Relaxed structures from a DFT study of C on Al's site next to C on O's site in Al2O3 (R-3c)

They can include metastable forms, forms that only their symmetry keeps from distorting, and reference structures, such as a clean host or a free molecule. Many lattices were held, and may come from another functional. Learned potentials proposed many of the starting structures, and made any amorphous part.

A supercell with the defect (75 Al, 2 C and 113 O atoms, charge -3), relaxed in r2SCAN:
190
Lattice="4.7596 10.9917 -4.3321 7.1393 -9.6178 -4.3321 -11.8989 -1.374 -4.3321" pbc="T T T"
Al -0.019 -0.01 -11.093
Al -0.018 -2.737 -10.593
Al -2.375 1.354 -10.6
Al 2.374 1.375 -10.597
O -3.111 -5.393 -9.757
O -0.909 -4.156 -9.809
O -3.101 -2.87 -9.782
O -0.712 -1.251 -9.789
O -3.314 0.01 -9.788
O 1.477 0.001 -9.757
O -0.691 1.302 -9.829
O -3.104 2.856 -9.76
O 1.659 2.859 -9.754
O -0.923 4.124 -9.752
O 1.645 -2.865 -9.749
O 4.015 -1.266 -9.745
O 6.174 0.007 -9.714
O 4.015 1.27 -9.747
O -3.133 5.361 -9.74
Al -4.752 -5.488 -8.898
Al -0.001 -5.477 -8.91
Al 2.374 -1.38 -8.896
Al 7.143 -1.374 -8.91
Al -4.757 2.747 -8.909
Al 0.002 2.747 -8.922
Al 4.75 2.755 -8.912
Al -2.425 6.847 -8.898
Al -2.374 -1.365 -8.72
Al -2.383 -4.114 -8.451
Al -4.755 0.009 -8.458
Al 0.025 0.001 -8.47
Al 9.525 -0.009 -8.545
Al -4.758 -8.24 -8.423
Al 2.36 -4.114 -8.405
Al 4.76 0 -8.415
Al -2.38 4.109 -8.421
Al 2.376 4.131 -8.431
Al -4.765 8.247 -8.423
O -1.578 -0.013 -7.763
O -1.617 -2.705 -7.712
O -3.932 -1.373 -7.737
O -3.826 -9.621 -7.595
O -6.416 -8.347 -7.597
O -1.66 -8.347 -7.588
O -4.033 -6.764 -7.582
O 0.73 -6.75 -7.585
O -6.222 -5.506 -7.588
O -1.463 -5.506 -7.6
O 3.3 -5.487 -7.572
O -4.041 -4.247 -7.594
O 0.717 -4.22 -7.58
O 5.492 -4.226 -7.582
O -6.394 -2.631 -7.582
O 3.121 -2.638 -7.584
O 7.863 -2.645 -7.585
O 0.942 -1.369 -7.593
O 5.679 -1.38 -7.586
O 10.446 -1.374 -7.614
O -6.415 -0.097 -7.601
O 3.12 -0.11 -7.579
O 7.871 -0.11 -7.62
O -4.038 1.522 -7.624
O 0.755 1.496 -7.606
O 5.487 1.502 -7.595
O 10.244 1.486 -7.624
O -1.449 2.748 -7.592
O -6.223 2.756 -7.584
O 3.304 2.754 -7.589
O 8.057 2.753 -7.604
O -4.031 4.018 -7.581
O 0.726 4.01 -7.584
O 5.487 4.022 -7.588
O -6.405 5.605 -7.594
O -1.673 5.584 -7.556
O 3.108 5.595 -7.586
O -3.859 6.86 -7.579
O -6.398 8.132 -7.588
O -1.697 8.108 -7.568
O -4.028 9.73 -7.581
O 0.903 6.835 -7.537
Al 9.521 -2.724 -6.751
Al -2.336 1.276 -6.831
Al 7.158 1.365 -6.756
Al -7.134 -6.876 -6.737
Al -2.385 -6.857 -6.74
Al 2.378 -6.872 -6.741
Al -4.621 -2.657 -6.745
Al 4.766 -2.741 -6.73
Al -0.154 -2.647 -6.733
Al -7.131 1.374 -6.745
Al 2.387 1.372 -6.743
Al -4.774 5.488 -6.73
Al -0.008 5.486 -6.727
Al 4.749 5.506 -6.748
Al -2.389 9.613 -6.731
Al 0.004 -5.457 -6.274
Al 4.773 -5.494 -6.258
Al -7.131 -1.395 -6.278
Al 7.161 -1.36 -6.257
Al -4.728 2.729 -6.258
Al 0.004 2.745 -6.271
Al -9.515 2.759 -6.266
Al 4.768 2.753 -6.269
Al -2.39 6.867 -6.254
Al 2.367 6.893 -6.265
Al 7.133 6.865 -6.262
Al 2.372 -9.631 -6.224
Al -4.771 -5.457 -6.248
Al 2.36 -1.397 -6.248
O 4.032 -9.714 -5.451
C -3.128 0.049 -5.52
O 6.374 0.125 -5.486
O 1.642 -8.131 -5.412
O 6.441 -8.109 -5.395
O -0.913 -6.861 -5.428
O 3.844 -6.867 -5.423
O -3.11 -5.634 -5.416
O 1.657 -5.614 -5.417
O 6.422 -5.598 -5.418
O -5.591 -4.075 -5.39
O -0.73 -4.008 -5.425
O 4.056 -4.018 -5.411
O -3.461 -2.941 -5.373
O -8.079 -2.752 -5.411
O 1.539 -2.788 -5.399
O 6.224 -2.742 -5.419
O -10.232 -1.479 -5.399
O -5.548 -1.508 -5.401
O -0.51 -1.485 -5.36
O 4.034 -1.488 -5.415
O -7.874 0.111 -5.429
O 1.696 0.132 -5.416
O -10.424 1.386 -5.416
O -5.706 1.383 -5.413
O -0.877 1.401 -5.412
O 3.854 1.385 -5.42
O -7.873 2.643 -5.418
O -3.103 2.672 -5.397
O 1.667 2.65 -5.431
O 6.404 2.653 -5.434
O -5.483 4.226 -5.417
O -0.725 4.235 -5.413
O 4.033 4.232 -5.423
O -3.31 5.505 -5.407
O 1.459 5.49 -5.408
O 6.218 5.491 -5.421
O 4.033 6.747 -5.421
O -0.745 6.755 -5.405
O 1.636 8.333 -5.413
O 6.417 8.345 -5.41
O 3.87 9.612 -5.414
C -2.677 -0.843 -4.771
Al 4.766 -8.252 -4.589
Al -2.385 -4.104 -4.605
Al 2.407 -4.133 -4.574
Al -9.514 0.005 -4.577
Al 0.038 0.014 -4.579
Al 4.779 -0.003 -4.582
Al -2.382 4.141 -4.573
Al 2.384 4.127 -4.58
Al 4.755 8.246 -4.583
Al -4.867 -0.034 -4.535
Al 2.379 -6.872 -4.099
Al -4.809 -2.833 -4.116
Al 0.049 -2.723 -4.122
Al 4.783 -2.735 -4.076
Al -7.163 1.401 -4.099
Al -2.363 1.419 -4.104
Al 2.409 1.38 -4.099
Al 0.005 5.498 -4.091
Al 4.759 5.499 -4.097
O 3.114 -5.392 -3.255
O 3.317 -0.004 -3.252
O 3.123 2.871 -3.258
O 0.925 4.121 -3.252
O 3.104 5.385 -3.263
O 0.935 -4.124 -3.248
O -1.62 -2.906 -3.247
O 3.136 -2.868 -3.23
O 0.773 -1.255 -3.204
O -6.277 0.029 -3.238
O -4.044 1.258 -3.231
O 0.795 1.291 -3.244
O -1.639 2.885 -3.241
O -4.245 -1.338 -3.125
O -1.338 0.145 -3.15
Al -2.415 -1.328 -2.788
Al 2.397 -1.378 -2.399
Al 0.019 2.74 -2.406
Al 0.017 -0.012 -1.897
